Relaxed surfaces of Zr3N4 (I-43d)

Miller indices refer to the conventional cell with roughly a = 6.8 Å. A slab's termination, or an adsorbate's site, needn't be the most stable one. Unless it was free, the lattice is the bulk crystal's, which may come from another functional.

A (211) slab (32 N and 24 Zr atoms), relaxed in r2SCAN with the first 22 atoms held:
56
Lattice="5.8684 0 0 0 9.5831 0 0 0 26.0656" pbc="T T F"
Zr 0.489 0.599 10.971
Zr 3.423 4.193 10.971
N 1.703 5.412 11.65
N 4.637 8.962 11.65
Zr 5.379 6.588 11.662
Zr 2.445 7.786 11.662
Zr 3.423 1.198 12.008
Zr 0.489 3.594 12.008
N 1.703 0 12.725
N 4.637 4.792 12.725
N 5.615 1.775 13.033
N 2.681 3.017 13.033
N 0.76 7.187 13.391
N 3.695 7.187 13.391
Zr 2.445 5.39 13.737
Zr 5.379 8.984 13.737
N 3.659 0.621 14.416
Zr 1.467 1.797 14.429
Zr 4.401 2.995 14.429
N 0.725 4.171 14.416
Zr 5.379 5.989 14.774
Zr 2.445 8.385 14.774
N 2.291 1.381 7.53
N 5.779 7.201 7.874
N 2.852 7.364 7.923
Zr 4.308 5.68 8.015
Zr 1.601 9.113 8.137
Zr 1.19 2.894 8.626
N 2.829 4.208 8.71
N 5.855 4.531 8.679
N 5.62 0.604 8.806
Zr 3.834 1.712 8.906
Zr 1.422 6.14 8.979
Zr 4.568 8.287 9.251
N 2.797 0.013 9.857
N 3.872 6.384 10.199
N 0.756 7.792 10.285
N 1.74 2.436 10.577
N 4.686 2.493 10.688
N 0.808 9.571 15.339
N 3.737 4.762 15.368
N 4.629 7.974 15.68
N 1.901 6.581 15.784
N 5.399 2.29 16.16
N 2.557 2.367 16.38
Zr 4.073 0.56 16.569
Zr 1.676 4.492 16.802
N 5.6 5.841 17.077
Zr 0.529 8.029 17.067
Zr 3.513 6.91 17.206
N 2.49 8.836 17.312
Zr 4.675 4.005 17.484
Zr 0.956 1.557 17.572
N 5.452 9.554 18.012
N 3.022 5.155 18.132
N 0.544 3.351 18.349

A (431) slab (64 N and 48 Zr atoms), relaxed in r2SCAN with the first 42 atoms held:
112
Lattice="5.8684 0 0 1.9561 19.9487 0 0 0 25.828" pbc="T T F"
N 3.659 3.723 11.142
Zr 3.423 1.247 11.161
Zr 3.423 8.728 11.161
Zr 5.379 18.031 11.327
N 0.725 4.916 11.487
Zr 6.357 9.878 11.493
Zr 4.401 12.372 11.493
N 2.681 6.706 11.683
N 2.717 14.194 11.659
N 5.651 14.194 11.659
N 3.659 16.681 11.683
N 2.681 11.012 11.807
Zr 0.489 0.384 11.991
N 1.703 2.23 12.151
Zr 5.379 3.357 12.49
Zr 7.336 15.825 12.49
N 7.571 18.301 12.471
Zr 1.467 12.66 12.656
Zr 2.445 4.508 12.822
Zr 6.357 7.001 12.822
N 4.637 19.494 12.816
N 4.637 1.336 13.012
N 1.739 8.823 12.988
N 4.673 8.823 12.988
N 5.615 11.31 13.012
N 4.637 5.641 13.136
Zr 4.401 14.962 13.32
N 5.615 16.808 13.48
Zr 3.423 10.454 13.819
N 3.659 12.93 13.8
Zr 3.423 17.935 13.819
Zr 3.423 7.289 13.985
N 6.593 14.123 14.145
Zr 2.445 1.63 14.151
Zr 6.357 19.086 14.151
N 0.76 3.453 14.317
N 3.695 3.453 14.317
N 1.703 5.939 14.341
N 2.681 15.914 14.341
N 0.725 0.27 14.465
Zr 6.357 9.591 14.649
N 1.703 11.438 14.809
Zr 2.128 9.079 7.545
N 4.906 1.414 7.737
Zr 4.609 6.145 7.726
N 6.295 7.468 7.683
N 3.682 10.424 7.716
N 6.619 10.622 7.771
N 7.417 18.404 8.123
Zr 6.563 16.477 8.238
N 5.814 14.355 8.416
N 3.502 7.641 8.535
Zr 5.314 12.252 8.456
Zr 5.689 19.46 8.548
Zr 5.174 9.152 8.581
Zr 4.312 3.048 8.836
Zr 0.58 0.791 8.9
N 5.671 4.928 8.943
N 2.853 5.029 8.88
N 2.598 15.723 8.929
N 4.821 17.447 9.019
N 2.488 1.904 9.085
Zr 2.472 11.186 9.429
Zr 1.495 6.702 9.507
N 3.575 12.977 9.484
N 1.719 9.115 9.762
Zr 1.475 14.183 9.944
Zr 1.525 3.638 10
Zr 4.338 15.227 9.96
Zr 2.594 17.758 10.046
N 4.606 10.325 10.235
N 6.54 12.114 10.225
N 5.626 2.176 10.284
N 3.791 19.56 10.32
N 6.687 19.628 10.334
N 6.641 16.382 10.473
N 5.549 7.59 10.72
Zr 4.436 5.714 10.795
N 5.64 7.507 15.035
Zr 5.416 12.567 15.111
Zr 5.39 2.067 15.309
Zr 5.203 5.143 15.414
N 2.739 8.839 15.425
Zr 6.486 16.18 15.367
N 3.778 0.617 15.516
N 4.705 10.525 15.576
Zr 2.506 13.461 15.734
N 4.667 17.915 15.667
N 4.697 14.705 15.896
N 7.575 17.927 15.918
Zr 2.313 4.043 16.048
N 3.535 6.29 16.247
N 1.598 2.031 16.441
Zr 1.513 7.107 16.369
Zr 3.512 16.391 16.592
Zr 4.424 8.238 16.715
Zr 2.932 19.778 16.7
N 4.255 3.309 16.793
N 0.786 5.322 16.877
Zr 2.32 10.55 16.86
N 1.71 15.097 16.93
N 3.714 12.365 17.026
N 6.433 9.238 17.089
N 6.62 12.43 17.116
Zr 3.502 1.475 17.538
Zr 5.836 18.445 17.45
Zr 5.15 10.966 17.683
Zr 5.805 14.458 17.687
N 5.17 0.226 17.773
N 5.098 16.398 17.987
N 3.647 9.575 18.103
N 4.384 19.647 18.093

A (510) slab (64 N and 48 Zr atoms), relaxed in r2SCAN with the first 42 atoms held:
112
Lattice="6.7763 0 0 -3.3881 17.2761 0 0 0 25.6315" pbc="T T F"
Zr -0.847 16.944 10.835
Zr 5.082 4.817 11.001
N 4.643 6.989 11.019
Zr 3.388 9.136 11.001
N 2.949 4.307 11.315
N 0.439 0.812 11.511
Zr 0.847 2.99 11.499
N 0.439 5.168 11.487
N -1.255 9.45 11.511
N 2.133 13.806 11.487
N 2.949 1.673 11.683
Zr 5.082 1.163 11.997
Zr 0 14.12 11.997
N 1.255 16.267 11.979
Zr 2.541 6.312 12.163
Zr -1.694 11.462 12.33
N -2.133 13.634 12.348
Zr 3.388 15.781 12.33
N 2.949 10.952 12.644
N 5.521 3.174 12.816
N 0.439 7.457 12.84
Zr 0.847 9.635 12.828
N 0.439 11.813 12.816
N -1.255 16.095 12.84
N 2.949 8.318 13.012
Zr 3.388 3.488 13.326
N 4.643 5.636 13.308
Zr 5.082 7.807 13.326
Zr 2.541 12.957 13.492
Zr 1.694 0.831 13.658
N 1.255 3.002 13.677
Zr 0 5.15 13.658
N 6.337 0.32 13.972
N 3.827 1.181 14.145
N -1.255 9.819 14.145
N 2.133 5.464 14.169
N 0.439 14.102 14.169
Zr 0.847 16.279 14.157
N 2.949 14.963 14.341
N -2.133 12.28 14.637
Zr 3.388 10.133 14.655
Zr -1.694 14.452 14.655
N 0.14 15.327 7.523
Zr 4.4 0.047 7.578
N 4.737 2.129 7.689
N 2.534 6.72 7.756
N 2.915 16.647 7.845
N -1.935 12.809 8.041
Zr 3.15 11.525 8.211
Zr -1.809 15.812 8.214
Zr 5.9 3.763 8.348
N 1.004 11.051 8.321
Zr 0.099 13.179 8.348
Zr 1.775 8.46 8.417
Zr 4.522 6.949 8.726
N 3.766 9.25 8.704
N 2.108 0.415 8.781
N -0.381 8.347 8.762
N 3.998 4.642 8.933
N 2.263 13.376 8.941
N 1.239 3.09 9.124
N -0.395 5.705 9.077
Zr 1.907 5.27 9.23
Zr -0.012 0.964 9.287
Zr 3.382 2.428 9.432
Zr -0.854 10.254 9.393
N 4.589 0.28 9.738
Zr 1.78 15.378 9.67
N -0.459 14.902 9.974
N 5.622 2.787 10.236
N 2.109 7.211 10.241
N 3.755 11.357 10.236
Zr -2.483 13.507 10.173
N -2.904 15.711 10.192
N -0.449 12.351 10.419
Zr -0.006 7.463 10.685
N 1.269 9.635 10.732
Zr 1.614 11.786 10.752
Zr 5.963 2.357 14.832
Zr 1.633 7.519 14.852
Zr 0.048 11.865 14.923
N 1.278 9.634 15
N -0.526 6.997 15.278
Zr 4.211 5.684 15.414
N 2.111 12.103 15.437
N 3.871 3.583 15.451
N -1.164 16.428 15.525
N 3.633 7.782 15.654
N 1.2 1.495 15.822
N -0.304 4.289 15.829
Zr 1.771 3.608 16.049
Zr 3.365 16.941 16.024
Zr -0.899 9.158 16.203
Zr 3.367 0.991 16.305
Zr 2.052 14.038 16.45
N -0.329 13.575 16.631
N 1.233 16.152 16.57
N 5.394 1.562 16.753
N 3.905 10.18 16.794
N 2.087 5.666 16.888
N -0.297 10.973 16.924
Zr -2.208 12.221 16.928
N -2.756 14.818 16.887
Zr 0.007 6.202 17.103
Zr 1.834 10.786 17.213
Zr -0.736 15.33 17.3
Zr 4.707 3.42 17.456
N 1.009 8.133 17.46
Zr 2.979 7.286 17.587
N 2.9 2.686 17.667
N 4.795 5.794 17.666
N 2.635 12.5 17.91
